Relaxed surfaces of SbTiVO6 (Pca21)

Miller indices refer to the conventional cell with roughly a = 5.6 Å, b = 4.6 Å, c = 14.9 Å. A slab's termination, or an adsorbate's site, needn't be the most stable one. Unless it was free, the lattice is the bulk crystal's, which may come from another functional.

A (100) slab (96 O, 16 Sb, 16 Ti and 16 V atoms, net moment 2 μB), relaxed in r2SCAN+U with the first 48 atoms held:
144
Lattice="9.1324 0 0 0 15.2288 0 0 0 24.6468" pbc="T T F"
O 1.969 10.876 6.077
O 6.534 10.878 6.076
O 2.273 0.292 6.18
O 6.84 0.292 6.18
O 4.536 2.378 6.221
O 9.101 2.379 6.221
O 2.469 5.067 6.184
O 7.035 5.069 6.185
O 0.169 7.048 6.181
O 4.732 7.052 6.183
Sb 3.58 8.686 6.174
Sb 8.147 8.681 6.172
O 4.343 12.685 6.201
O 8.91 12.685 6.2
V 3.503 3.755 6.799
V 8.069 3.756 6.799
Ti 3.339 13.988 6.798
Ti 7.906 13.987 6.799
V 1.052 11.511 7.238
V 5.618 11.513 7.239
Ti 1.317 6.159 7.267
Ti 5.882 6.16 7.269
Sb 1.145 1.266 7.406
Sb 5.711 1.265 7.406
O 0.027 9.7 7.549
O 2.297 7.949 7.551
O 6.864 7.948 7.552
O 4.593 9.703 7.551
O 0.191 4.659 7.743
O 4.756 4.66 7.743
O 2.219 2.9 7.792
O 6.787 2.899 7.792
O 2.053 13.138 7.758
O 6.62 13.139 7.759
O 0.034 14.936 7.8
O 4.598 14.937 7.799
O 2.076 10.601 8.839
O 6.642 10.602 8.84
O 2.295 5.516 8.914
O 6.861 5.516 8.913
O 0.187 7.172 8.899
O 4.754 7.172 8.898
O 9.128 12.377 8.949
O 2.179 0.413 8.984
O 6.745 0.411 8.985
O 0.084 2.125 8.973
O 4.652 2.125 8.974
O 4.562 12.378 8.951
Sb 1.16 8.887 9.042
Sb 5.724 8.891 9.043
V 1.173 3.836 9.298
V 5.737 3.838 9.296
Ti 1.081 13.81 9.34
Ti 5.647 13.81 9.346
Ti 3.502 6.232 10.076
Ti 8.063 6.231 10.079
V 3.361 11.464 10.15
V 7.928 11.471 10.151
Sb 3.434 1.259 10.27
Sb 7.996 1.259 10.269
O 6.957 8.034 10.349
O 2.389 8.03 10.355
O 4.488 9.704 10.364
O 9.059 9.708 10.36
O 2.438 2.945 10.491
O 6.997 2.945 10.485
O 4.476 4.703 10.489
O 9.04 4.704 10.484
O 2.334 13.19 10.504
O 6.903 13.193 10.506
O 4.456 14.839 10.499
O 9.022 14.84 10.492
O 2.334 5.564 11.636
O 6.895 5.574 11.636
O 4.452 7.232 11.638
O 9.013 7.225 11.648
O 2.424 10.552 11.662
O 6.994 10.562 11.656
O 4.468 12.311 11.669
O 9.043 12.308 11.676
O 2.396 0.426 11.793
O 6.955 0.429 11.788
O 4.5 2.099 11.788
O 9.06 2.106 11.781
Sb 3.42 8.882 11.886
Sb 7.989 8.89 11.87
V 3.36 3.84 12.006
V 7.908 3.841 11.994
Ti 3.488 13.838 12.072
Ti 8.082 13.85 12.071
Ti 1.052 6.176 12.754
Ti 5.632 6.219 12.774
V 1.169 11.443 12.886
V 5.729 11.465 12.873
Sb 1.171 1.28 13.099
Sb 5.731 1.259 13.111
O 9.112 4.744 13.183
O 4.534 4.81 13.222
O 2.195 7.96 13.181
O 6.767 8.013 13.168
O 0.102 9.689 13.166
O 4.657 9.725 13.169
O 2.281 13.126 13.23
O 6.864 13.142 13.233
O 0.167 14.829 13.231
O 2.09 2.995 13.298
O 6.63 2.997 13.317
O 4.743 14.792 13.255
O 4.653 7.308 14.329
O 6.826 10.496 14.344
O 2.012 5.409 14.365
O 6.644 5.524 14.365
O 0.046 7.249 14.375
O 2.208 10.476 14.378
O 0.179 12.255 14.414
O 4.785 12.274 14.423
O 2.302 0.35 14.583
O 6.879 0.351 14.572
O 4.615 2.092 14.617
O 0.071 2.158 14.602
Sb 1.149 8.856 14.748
Sb 5.727 8.889 14.741
V 5.606 3.891 14.899
V 0.987 3.959 14.947
Ti 5.877 13.725 14.873
Ti 1.351 13.765 14.915
Ti 3.353 6.351 15.251
Ti 7.871 6.372 15.318
V 3.508 11.312 15.437
V 8.086 11.357 15.37
O 8.963 4.907 15.887
O 4.305 5.08 15.946
O 2.264 7.803 15.942
O 6.894 7.826 15.932
O 9.108 9.929 15.938
Sb 3.601 1.024 15.972
Sb 8.151 1.06 15.961
O 4.611 9.855 15.977
O 7.041 12.651 15.976
O 2.442 12.827 15.963
O 0.156 14.709 15.987
O 4.781 14.683 15.992
O 1.946 3.358 16.07
O 6.516 3.392 16.12

A (100) slab with O2H added as an adsorbate (1 H, 98 O, 16 Sb, 16 Ti and 16 V atoms, net moment 1 μB), relaxed in r2SCAN+U with the first 48 atoms held:
147
Lattice="9.1324 0 0 0 15.2288 0 0 0 24.6468" pbc="T T F"
O 1.969 10.876 6.077
O 6.534 10.878 6.076
O 2.273 0.292 6.18
O 6.84 0.292 6.18
O 4.536 2.378 6.221
O 9.101 2.379 6.221
O 2.469 5.067 6.184
O 7.035 5.069 6.185
O 0.169 7.048 6.181
O 4.732 7.052 6.183
Sb 3.58 8.686 6.174
Sb 8.147 8.681 6.172
O 4.343 12.685 6.201
O 8.91 12.685 6.2
V 3.503 3.755 6.799
V 8.069 3.756 6.799
Ti 3.339 13.988 6.798
Ti 7.906 13.987 6.799
V 1.052 11.511 7.238
V 5.618 11.513 7.239
Ti 1.317 6.159 7.267
Ti 5.882 6.16 7.269
Sb 1.145 1.266 7.406
Sb 5.711 1.265 7.406
O 0.027 9.7 7.549
O 2.297 7.949 7.551
O 6.864 7.948 7.552
O 4.593 9.703 7.551
O 0.191 4.659 7.743
O 4.756 4.66 7.743
O 2.219 2.9 7.792
O 6.787 2.899 7.792
O 2.053 13.138 7.758
O 6.62 13.139 7.759
O 0.034 14.936 7.8
O 4.598 14.937 7.799
O 2.076 10.601 8.839
O 6.642 10.602 8.84
O 2.295 5.516 8.914
O 6.861 5.516 8.913
O 0.187 7.172 8.899
O 4.754 7.172 8.898
O 9.128 12.377 8.949
O 2.179 0.413 8.984
O 6.745 0.411 8.985
O 0.084 2.125 8.973
O 4.652 2.125 8.974
O 4.562 12.378 8.951
Sb 1.161 8.882 9.04
Sb 5.729 8.883 9.043
V 1.168 3.843 9.296
V 5.74 3.842 9.297
Ti 1.075 13.813 9.337
Ti 5.637 13.813 9.332
Ti 3.497 6.229 10.092
Ti 8.059 6.231 10.096
V 3.357 11.46 10.15
V 7.925 11.462 10.146
Sb 3.427 1.265 10.266
Sb 7.99 1.261 10.268
O 4.49 9.713 10.349
O 2.395 8.041 10.353
O 6.973 8.05 10.352
O 9.07 9.722 10.364
O 2.431 2.947 10.483
O 6.997 2.946 10.494
O 4.473 4.697 10.48
O 9.039 4.698 10.484
O 2.336 13.186 10.486
O 6.892 13.186 10.51
O 4.452 14.84 10.493
O 9.008 14.833 10.5
O 2.337 5.583 11.646
O 6.906 5.573 11.625
O 4.461 7.221 11.635
O 9.04 7.239 11.649
O 2.443 10.566 11.681
O 7.001 10.568 11.671
O 4.465 12.298 11.705
O 9.035 12.303 11.687
O 2.382 0.434 11.788
O 6.949 0.418 11.798
O 4.488 2.09 11.784
O 9.054 2.107 11.77
Sb 3.445 8.881 11.872
Sb 8.023 8.893 11.881
V 3.35 3.846 11.995
V 7.924 3.851 12.003
Ti 3.487 13.843 12.048
Ti 8.026 13.82 12.049
Ti 1.09 6.218 12.82
Ti 5.633 6.168 12.792
V 5.723 11.427 12.894
V 1.199 11.473 12.891
Sb 1.147 1.292 13.087
Sb 5.712 1.255 13.109
O 4.709 9.695 13.123
O 4.559 4.738 13.188
O 9.118 4.801 13.206
O 2.218 8.045 13.186
O 6.798 7.989 13.152
O 0.129 9.752 13.182
O 6.816 13.115 13.245
O 2.252 13.163 13.175
O 0.155 14.812 13.232
O 2.062 3.009 13.288
O 6.639 2.971 13.306
O 4.734 14.771 13.262
O 4.628 7.272 14.307
O 2.068 5.528 14.395
O 6.623 5.49 14.355
O 0.091 7.344 14.356
O 6.805 10.492 14.357
O 0.161 12.285 14.402
O 2.277 10.561 14.492
O 6.842 0.328 14.602
O 2.269 0.372 14.569
O 0.011 2.112 14.58
O 4.578 2.083 14.595
O 4.694 12.191 14.571
Sb 5.758 8.822 14.699
Sb 1.192 8.91 14.761
Ti 1.224 13.852 14.805
V 1.061 3.9 14.903
V 5.617 3.885 14.896
Ti 5.857 13.764 14.904
Ti 7.938 6.345 15.283
Ti 3.362 6.375 15.341
V 8.065 11.363 15.359
V 3.498 11.404 15.66
O 4.561 9.824 15.819
O 2.442 12.831 15.782
O 4.35 5.071 15.946
O 8.926 5.052 15.942
O 6.884 7.835 15.933
O 9.097 9.987 15.929
Sb 3.548 1.075 15.969
Sb 8.115 1.115 15.969
O 1.991 3.246 16.048
O 2.316 7.926 16.006
O 7.023 12.682 15.967
O 0.123 14.713 15.964
O 4.721 14.674 15.976
O 6.52 3.257 16.075
H 3.071 9.617 17.322
O 2.609 10.486 17.374
O 3.668 11.43 17.486

A (100) slab with O2H added as an adsorbate (1 H, 98 O, 16 Sb, 16 Ti and 16 V atoms, net moment 1 μB), relaxed in r2SCAN+U with the first 48 atoms held:
147
Lattice="9.1324 0 0 0 15.2288 0 0 0 24.6468" pbc="T T F"
O 1.969 10.876 6.077
O 6.534 10.878 6.076
O 2.273 0.292 6.18
O 6.84 0.292 6.18
O 4.536 2.378 6.221
O 9.101 2.379 6.221
O 2.469 5.067 6.184
O 7.035 5.069 6.185
O 0.169 7.048 6.181
O 4.732 7.052 6.183
Sb 3.58 8.686 6.174
Sb 8.147 8.681 6.172
O 4.343 12.685 6.201
O 8.91 12.685 6.2
V 3.503 3.755 6.799
V 8.069 3.756 6.799
Ti 3.339 13.988 6.798
Ti 7.906 13.987 6.799
V 1.052 11.511 7.238
V 5.618 11.513 7.239
Ti 1.317 6.159 7.267
Ti 5.882 6.16 7.269
Sb 1.145 1.266 7.406
Sb 5.711 1.265 7.406
O 0.027 9.7 7.549
O 2.297 7.949 7.551
O 6.864 7.948 7.552
O 4.593 9.703 7.551
O 0.191 4.659 7.743
O 4.756 4.66 7.743
O 2.219 2.9 7.792
O 6.787 2.899 7.792
O 2.053 13.138 7.758
O 6.62 13.139 7.759
O 0.034 14.936 7.8
O 4.598 14.937 7.799
O 2.076 10.601 8.839
O 6.642 10.602 8.84
O 2.295 5.516 8.914
O 6.861 5.516 8.913
O 0.187 7.172 8.899
O 4.754 7.172 8.898
O 9.128 12.377 8.949
O 2.179 0.413 8.984
O 6.745 0.411 8.985
O 0.084 2.125 8.973
O 4.652 2.125 8.974
O 4.562 12.378 8.951
Sb 1.16 8.882 9.04
Sb 5.728 8.883 9.043
V 1.169 3.843 9.296
V 5.74 3.841 9.297
Ti 1.076 13.813 9.338
Ti 5.639 13.812 9.333
Ti 3.497 6.227 10.091
Ti 8.06 6.231 10.094
V 3.357 11.461 10.15
V 7.928 11.461 10.145
Sb 3.428 1.265 10.266
Sb 7.991 1.261 10.269
O 2.395 8.04 10.348
O 6.971 8.049 10.352
O 4.491 9.713 10.352
O 9.07 9.719 10.366
O 2.431 2.947 10.485
O 6.998 2.945 10.492
O 4.473 4.697 10.48
O 9.038 4.698 10.482
O 2.337 13.187 10.489
O 6.895 13.186 10.509
O 4.453 14.84 10.493
O 9.011 14.834 10.5
O 2.335 5.582 11.643
O 6.904 5.573 11.628
O 4.459 7.222 11.637
O 9.034 7.235 11.648
O 2.442 10.564 11.681
O 7.005 10.567 11.671
O 4.466 12.3 11.695
O 9.038 12.302 11.683
O 2.385 0.431 11.789
O 6.952 0.42 11.797
O 4.489 2.093 11.782
O 9.057 2.104 11.772
Sb 3.438 8.878 11.869
Sb 8.019 8.889 11.883
V 3.351 3.846 11.997
V 7.924 3.85 12.002
Ti 8.035 13.82 12.049
Ti 3.489 13.845 12.052
Ti 1.087 6.213 12.817
Ti 5.635 6.172 12.794
V 5.73 11.43 12.877
V 1.196 11.464 12.894
Sb 1.149 1.286 13.09
Sb 5.714 1.261 13.105
O 4.699 9.702 13.126
O 4.562 4.74 13.187
O 9.119 4.79 13.201
O 2.205 8.042 13.173
O 6.783 7.997 13.153
O 0.114 9.75 13.19
O 6.823 13.118 13.244
O 2.258 13.156 13.182
O 0.161 14.806 13.235
O 2.065 3.002 13.294
O 6.639 2.976 13.303
O 4.739 14.778 13.258
O 0.073 7.343 14.349
O 4.613 7.281 14.314
O 2.065 5.52 14.385
O 6.621 5.503 14.365
O 6.78 10.495 14.371
O 0.15 12.286 14.392
O 2.257 10.553 14.49
O 4.709 12.236 14.515
O 6.852 0.334 14.6
O 2.273 0.362 14.573
O 0.012 2.109 14.58
O 4.583 2.085 14.597
Sb 5.736 8.828 14.701
Sb 1.193 8.9 14.763
Ti 1.233 13.834 14.816
V 1.055 3.9 14.902
V 5.618 3.888 14.902
Ti 5.88 13.782 14.909
Ti 3.352 6.365 15.346
Ti 7.929 6.36 15.299
V 8.066 11.359 15.356
V 3.557 11.418 15.585
O 4.49 9.86 15.802
O 2.414 12.77 15.797
O 4.351 5.057 15.945
O 8.917 5.065 15.941
O 6.86 7.865 15.944
O 9.107 9.997 15.938
Sb 3.554 1.072 15.968
Sb 8.124 1.115 15.972
O 2.289 7.882 15.986
O 7.035 12.684 15.968
O 0.13 14.706 15.964
O 4.727 14.679 15.967
O 1.971 3.252 16.06
O 6.539 3.252 16.064
O 4.002 11.624 17.339
O 3.471 12.675 18.116
H 3.364 12.21 18.96

A (100) slab with O2H added as an adsorbate (1 H, 98 O, 16 Sb, 16 Ti and 16 V atoms, net moment 1 μB), relaxed in r2SCAN+U with the first 48 atoms held:
147
Lattice="9.1324 0 0 0 15.2288 0 0 0 24.6468" pbc="T T F"
O 1.969 10.876 6.077
O 6.534 10.878 6.076
O 2.273 0.292 6.18
O 6.84 0.292 6.18
O 4.536 2.378 6.221
O 9.101 2.379 6.221
O 2.469 5.067 6.184
O 7.035 5.069 6.185
O 0.169 7.048 6.181
O 4.732 7.052 6.183
Sb 3.58 8.686 6.174
Sb 8.147 8.681 6.172
O 4.343 12.685 6.201
O 8.91 12.685 6.2
V 3.503 3.755 6.799
V 8.069 3.756 6.799
Ti 3.339 13.988 6.798
Ti 7.906 13.987 6.799
V 1.052 11.511 7.238
V 5.618 11.513 7.239
Ti 1.317 6.159 7.267
Ti 5.882 6.16 7.269
Sb 1.145 1.266 7.406
Sb 5.711 1.265 7.406
O 0.027 9.7 7.549
O 2.297 7.949 7.551
O 6.864 7.948 7.552
O 4.593 9.703 7.551
O 0.191 4.659 7.743
O 4.756 4.66 7.743
O 2.219 2.9 7.792
O 6.787 2.899 7.792
O 2.053 13.138 7.758
O 6.62 13.139 7.759
O 0.034 14.936 7.8
O 4.598 14.937 7.799
O 2.076 10.601 8.839
O 6.642 10.602 8.84
O 2.295 5.516 8.914
O 6.861 5.516 8.913
O 0.187 7.172 8.899
O 4.754 7.172 8.898
O 9.128 12.377 8.949
O 2.179 0.413 8.984
O 6.745 0.411 8.985
O 0.084 2.125 8.973
O 4.652 2.125 8.974
O 4.562 12.378 8.951
Sb 1.16 8.886 9.04
Sb 5.728 8.889 9.044
V 1.17 3.838 9.297
V 5.738 3.838 9.295
Ti 1.08 13.811 9.34
Ti 5.644 13.811 9.343
Ti 3.503 6.231 10.075
Ti 8.06 6.233 10.083
V 3.36 11.465 10.157
V 7.933 11.47 10.154
Sb 3.432 1.26 10.267
Sb 7.992 1.257 10.27
O 2.388 8.031 10.353
O 6.966 8.044 10.356
O 4.485 9.707 10.352
O 9.066 9.714 10.365
O 2.436 2.946 10.485
O 6.996 2.945 10.486
O 4.477 4.701 10.487
O 9.039 4.704 10.483
O 2.338 13.189 10.493
O 6.9 13.189 10.51
O 4.455 14.838 10.496
O 9.015 14.834 10.496
O 2.336 5.572 11.64
O 6.901 5.572 11.624
O 4.458 7.227 11.627
O 9.026 7.233 11.649
O 2.432 10.555 11.682
O 7 10.568 11.668
O 4.464 12.301 11.697
O 9.045 12.301 11.689
O 2.387 0.433 11.786
O 6.947 0.426 11.789
O 4.492 2.096 11.788
O 9.056 2.113 11.773
Sb 3.428 8.88 11.874
Sb 8.011 8.898 11.882
V 3.353 3.84 12
V 7.911 3.844 11.993
Ti 3.483 13.842 12.069
Ti 8.067 13.827 12.063
Ti 1.065 6.197 12.766
Ti 5.624 6.192 12.763
V 1.201 11.445 12.934
V 5.728 11.443 12.889
Sb 5.72 1.25 13.11
Sb 1.162 1.294 13.088
O 4.693 9.701 13.126
O 4.541 4.78 13.209
O 9.107 4.773 13.185
O 2.22 7.98 13.188
O 6.796 7.991 13.168
O 0.131 9.703 13.184
O 2.258 13.146 13.196
O 6.832 13.133 13.244
O 0.146 14.842 13.221
O 2.079 3.008 13.29
O 6.631 2.983 13.315
O 4.731 14.782 13.26
O 6.645 5.506 14.346
O 4.655 7.267 14.3
O 2.026 5.409 14.368
O 0.089 7.282 14.381
O 6.82 10.481 14.351
O 0.128 12.269 14.391
O 2.24 10.533 14.504
O 4.769 12.233 14.526
O 6.87 0.347 14.583
O 2.277 0.373 14.567
O 4.607 2.084 14.619
O 0.057 2.18 14.589
Sb 5.726 8.852 14.707
Sb 1.21 8.889 14.772
V 5.611 3.881 14.895
V 0.987 3.968 14.944
Ti 5.914 13.74 14.91
Ti 1.268 13.815 14.856
Ti 3.363 6.343 15.266
Ti 7.887 6.381 15.268
V 8.084 11.337 15.372
V 3.601 11.417 15.644
O 2.356 12.862 15.835
O 8.965 4.92 15.878
O 4.317 5.061 15.946
O 6.898 7.805 15.911
O 4.599 9.793 15.901
O 9.103 9.94 15.945
Sb 3.58 1.016 15.968
Sb 8.136 1.105 15.967
O 2.285 7.791 15.963
O 7.057 12.664 15.98
O 0.118 14.746 15.992
O 4.771 14.682 15.973
O 1.936 3.353 16.068
O 6.528 3.375 16.11
O 3.975 11.659 17.388
O 3.506 12.774 18.141
H 3.554 12.381 19.024

A (100) slab with O2H added as an adsorbate (1 H, 98 O, 16 Sb, 16 Ti and 16 V atoms, net moment 1 μB), relaxed in r2SCAN+U with the first 48 atoms held:
147
Lattice="9.1324 0 0 0 15.2288 0 0 0 24.6468" pbc="T T F"
O 1.969 10.876 6.077
O 6.534 10.878 6.076
O 2.273 0.292 6.18
O 6.84 0.292 6.18
O 4.536 2.378 6.221
O 9.101 2.379 6.221
O 2.469 5.067 6.184
O 7.035 5.069 6.185
O 0.169 7.048 6.181
O 4.732 7.052 6.183
Sb 3.58 8.686 6.174
Sb 8.147 8.681 6.172
O 4.343 12.685 6.201
O 8.91 12.685 6.2
V 3.503 3.755 6.799
V 8.069 3.756 6.799
Ti 3.339 13.988 6.798
Ti 7.906 13.987 6.799
V 1.052 11.511 7.238
V 5.618 11.513 7.239
Ti 1.317 6.159 7.267
Ti 5.882 6.16 7.269
Sb 1.145 1.266 7.406
Sb 5.711 1.265 7.406
O 0.027 9.7 7.549
O 2.297 7.949 7.551
O 6.864 7.948 7.552
O 4.593 9.703 7.551
O 0.191 4.659 7.743
O 4.756 4.66 7.743
O 2.219 2.9 7.792
O 6.787 2.899 7.792
O 2.053 13.138 7.758
O 6.62 13.139 7.759
O 0.034 14.936 7.8
O 4.598 14.937 7.799
O 2.076 10.601 8.839
O 6.642 10.602 8.84
O 2.295 5.516 8.914
O 6.861 5.516 8.913
O 0.187 7.172 8.899
O 4.754 7.172 8.898
O 9.128 12.377 8.949
O 2.179 0.413 8.984
O 6.745 0.411 8.985
O 0.084 2.125 8.973
O 4.652 2.125 8.974
O 4.562 12.378 8.951
Sb 1.158 8.88 9.045
Sb 5.73 8.879 9.041
V 1.171 3.848 9.298
V 5.741 3.847 9.299
Ti 1.049 13.808 9.331
Ti 5.713 13.886 9.36
Ti 3.491 6.232 10.105
Ti 8.055 6.233 10.108
V 3.419 11.556 10.107
V 7.932 11.459 10.156
Sb 3.428 1.268 10.269
Sb 8.007 1.276 10.288
O 2.405 8.06 10.343
O 4.477 9.766 10.317
O 6.969 8.064 10.352
O 9.068 9.727 10.359
O 2.371 13.093 10.447
O 2.436 2.947 10.483
O 7.004 2.95 10.492
O 4.478 4.701 10.473
O 9.043 4.701 10.477
O 6.904 13.197 10.488
O 4.446 14.826 10.472
O 9.015 14.83 10.481
O 2.347 5.596 11.633
O 6.911 5.585 11.621
O 9.04 7.246 11.635
O 4.473 7.256 11.616
O 2.468 10.611 11.604
O 4.467 12.306 11.628
O 7.001 10.579 11.656
O 9.051 12.319 11.652
O 2.388 0.406 11.776
O 6.951 0.419 11.781
O 4.495 2.086 11.783
O 9.074 2.11 11.775
Sb 3.45 8.912 11.86
Sb 8.026 8.9 11.891
V 3.362 3.853 11.994
V 7.933 3.865 12.008
Ti 8.084 13.838 12.102
Ti 3.519 13.87 12.101
Ti 1.101 6.235 12.822
Ti 5.637 6.194 12.799
V 5.734 11.427 12.889
V 1.222 11.47 12.904
Sb 1.168 1.293 13.106
Sb 5.736 1.275 13.118
O 2.225 8.064 13.148
O 4.707 9.73 13.115
O 4.566 4.759 13.172
O 9.13 4.813 13.192
O 6.791 8.009 13.151
O 0.139 9.758 13.159
O 6.827 13.115 13.213
O 2.276 13.158 13.171
O 0.16 14.829 13.208
O 4.746 14.79 13.242
O 2.082 3.011 13.278
O 6.651 2.993 13.299
O 6.634 5.511 14.344
O 4.637 7.289 14.297
O 0.106 7.363 14.327
O 6.828 10.489 14.339
O 0.132 12.293 14.349
O 2.085 5.534 14.369
O 2.254 10.574 14.458
O 4.758 12.258 14.483
O 6.869 0.337 14.566
O 2.29 0.37 14.564
O 0.031 2.122 14.577
O 4.599 2.09 14.601
Sb 5.764 8.837 14.731
Sb 1.222 8.931 14.755
V 1.077 3.91 14.902
V 5.621 3.911 14.908
Ti 1.272 13.82 14.87
Ti 5.898 13.761 14.919
Ti 3.367 6.391 15.335
Ti 7.962 6.361 15.267
V 8.087 11.364 15.348
V 3.617 11.424 15.634
O 2.348 12.853 15.838
O 4.357 5.081 15.939
O 8.948 5.064 15.925
O 6.915 7.834 15.929
O 4.611 9.827 15.87
O 9.123 10.002 15.927
Sb 3.568 1.066 15.973
Sb 8.135 1.108 15.969
O 2.01 3.26 16.042
O 2.306 7.892 15.971
O 7.053 12.692 15.963
O 0.118 14.734 15.987
O 4.764 14.697 15.963
O 6.53 3.308 16.086
O 3.995 11.69 17.376
O 3.58 12.829 18.119
H 3.593 12.435 19.003

A (100) slab with O2H added as an adsorbate (1 H, 98 O, 16 Sb, 16 Ti and 16 V atoms, net moment 1 μB), relaxed in r2SCAN+U with the first 48 atoms held:
147
Lattice="9.1324 0 0 0 15.2288 0 0 0 24.6468" pbc="T T F"
O 1.969 10.876 6.077
O 6.534 10.878 6.076
O 2.273 0.292 6.18
O 6.84 0.292 6.18
O 4.536 2.378 6.221
O 9.101 2.379 6.221
O 2.469 5.067 6.184
O 7.035 5.069 6.185
O 0.169 7.048 6.181
O 4.732 7.052 6.183
Sb 3.58 8.686 6.174
Sb 8.147 8.681 6.172
O 4.343 12.685 6.201
O 8.91 12.685 6.2
V 3.503 3.755 6.799
V 8.069 3.756 6.799
Ti 3.339 13.988 6.798
Ti 7.906 13.987 6.799
V 1.052 11.511 7.238
V 5.618 11.513 7.239
Ti 1.317 6.159 7.267
Ti 5.882 6.16 7.269
Sb 1.145 1.266 7.406
Sb 5.711 1.265 7.406
O 0.027 9.7 7.549
O 2.297 7.949 7.551
O 6.864 7.948 7.552
O 4.593 9.703 7.551
O 0.191 4.659 7.743
O 4.756 4.66 7.743
O 2.219 2.9 7.792
O 6.787 2.899 7.792
O 2.053 13.138 7.758
O 6.62 13.139 7.759
O 0.034 14.936 7.8
O 4.598 14.937 7.799
O 2.076 10.601 8.839
O 6.642 10.602 8.84
O 2.295 5.516 8.914
O 6.861 5.516 8.913
O 0.187 7.172 8.899
O 4.754 7.172 8.898
O 9.128 12.377 8.949
O 2.179 0.413 8.984
O 6.745 0.411 8.985
O 0.084 2.125 8.973
O 4.652 2.125 8.974
O 4.562 12.378 8.951
Sb 1.161 8.888 9.042
Sb 5.731 8.887 9.04
V 1.165 3.837 9.295
V 5.74 3.838 9.297
Ti 1.075 13.812 9.342
Ti 5.646 13.81 9.341
Ti 3.496 6.235 10.076
Ti 8.067 6.232 10.081
V 3.363 11.468 10.155
V 7.928 11.467 10.157
Sb 3.431 1.256 10.268
Sb 7.991 1.26 10.27
O 2.396 8.04 10.355
O 6.965 8.037 10.352
O 4.494 9.709 10.351
O 9.062 9.715 10.36
O 2.431 2.941 10.471
O 6.998 2.949 10.497
O 4.473 4.707 10.481
O 9.044 4.702 10.503
O 2.338 13.188 10.492
O 6.897 13.187 10.509
O 4.455 14.836 10.496
O 9.012 14.836 10.496
O 2.326 5.58 11.643
O 6.904 5.56 11.623
O 4.453 7.217 11.635
O 9.039 7.245 11.632
O 2.448 10.567 11.683
O 6.991 10.558 11.671
O 4.471 12.298 11.705
O 9.037 12.302 11.684
O 2.381 0.435 11.785
O 6.945 0.421 11.784
O 4.484 2.093 11.79
O 9.055 2.115 11.773
Sb 3.449 8.892 11.875
Sb 8.007 8.895 11.878
V 3.329 3.837 11.98
V 7.92 3.847 12.014
Ti 3.493 13.838 12.061
Ti 8.045 13.83 12.072
Ti 5.596 6.138 12.737
Ti 1.084 6.253 12.787
V 5.711 11.419 12.925
V 1.195 11.477 12.902
Sb 1.145 1.277 13.091
Sb 5.73 1.263 13.109
O 4.726 9.65 13.14
O 4.535 4.708 13.167
O 6.809 7.924 13.155
O 2.241 8.031 13.19
O 0.133 9.736 13.16
O 6.818 13.121 13.242
O 2.258 13.159 13.187
O 0.142 14.822 13.219
O 2.039 3.02 13.284
O 6.649 2.98 13.303
O 9.055 4.89 13.271
O 4.724 14.799 13.263
O 6.556 5.365 14.341
O 4.646 7.196 14.334
O 0.143 7.345 14.331
O 2.096 5.529 14.378
O 6.836 10.455 14.352
O 0.155 12.269 14.398
O 2.275 10.549 14.492
O 4.734 12.205 14.541
O 6.846 0.336 14.57
O 2.29 0.387 14.565
O 0.035 2.117 14.592
O 4.617 2.147 14.612
Sb 5.798 8.781 14.719
Sb 1.186 8.937 14.751
V 1.068 3.877 14.897
Ti 5.837 13.716 14.888
Ti 1.297 13.814 14.861
V 5.524 3.959 14.951
Ti 7.989 6.262 15.148
Ti 3.313 6.408 15.312
V 8.074 11.363 15.363
V 3.534 11.338 15.72
O 2.42 12.903 15.837
O 4.369 4.936 15.878
O 8.919 5.028 15.945
O 6.939 7.688 15.872
O 4.622 9.677 15.885
O 9.101 9.956 15.937
Sb 3.572 1.052 15.97
Sb 8.126 1.063 15.956
O 2.319 7.87 15.97
O 7.023 12.659 15.969
O 0.132 14.722 15.992
O 4.759 14.704 15.986
O 2.003 3.32 16.078
O 6.466 3.374 16.093
H 3.219 9.577 17.352
O 2.709 10.418 17.419
O 3.749 11.399 17.523
